Relaxed crystal structures

CoZn2 (P-3m1), relaxed in r2SCAN:
{"group": "P-3m1", "cell": {"a": 2.633, "c": 6.376}, "sites": [["Co", "1a", 0, 0, 0], ["Zn", "2d", "1/3", "2/3", 0.3198]]}

CoZn (I41/amd), relaxed in r2SCAN:
{"group": "I4_1/amd", "origin": 1, "cell": {"a": 3.602, "c": 7.484}, "sites": [["Co", "4a", 0, 0, 0], ["Zn", "4b", 0, 0, 0.5]]}

Co2Zn (Cmcm), relaxed in r2SCAN:
{"group": "Cmcm", "cell": {"a": 7.529, "b": 4.431, "c": 4.134}, "sites": [["Co", "8g", 0.3306, 0.1544, 0.25], ["Zn", "4c", 0, 0.1654, 0.25]]}

Co7Zn2 (C2/m), relaxed in r2SCAN:
{"group": "C2/m", "cell": {"a": 4.374, "b": 7.536, "c": 6.172, "beta": 90.23}, "sites": [["Co", "2a", 0, 0, 0], ["Co", "4g", 0, 0.3299, 0], ["Co", "8j", 0.3376, 0.3318, 0.3292], ["Zn", "4i", 0.3328, 0, 0.3318]]}

Co2Zn (P21/m), relaxed in r2SCAN:
{"group": "P2_1/m", "cell": {"a": 4.344, "b": 2.564, "c": 6.248, "beta": 87.74}, "sites": [["Co", "2e", 0.7385, 0.25, 0.0079], ["Co", "2e", 0.421, 0.25, 0.6683], ["Zn", "2e", 0.0841, 0.25, 0.3257]]}

Co2Zn (I4/mmm), relaxed in r2SCAN:
{"group": "I4/mmm", "cell": {"a": 2.588, "c": 10.355}, "sites": [["Co", "4e", 0, 0, 0.3253], ["Zn", "2a", 0, 0, 0]]}

Co2Zn (P43212), relaxed in r2SCAN:
{"group": "P4_32_12", "cell": {"a": 6.162, "c": 18.734}, "sites": [["Co", "8b", 0.8102, 0.5675, 0.9772], ["Co", "8b", 0.8285, 0.5699, 0.3145], ["Co", "8b", 0.8072, 0.565, 0.6455], ["Co", "8b", 0.9618, 0.9491, 0.3399], ["Co", "8b", 0.8749, 0.7107, 0.1099], ["Zn", "8b", 0.8752, 0.7002, 0.4423], ["Zn", "8b", 0.8766, 0.7083, 0.7753], ["Zn", "4a", 0.9557, 0.9557, 0]]}
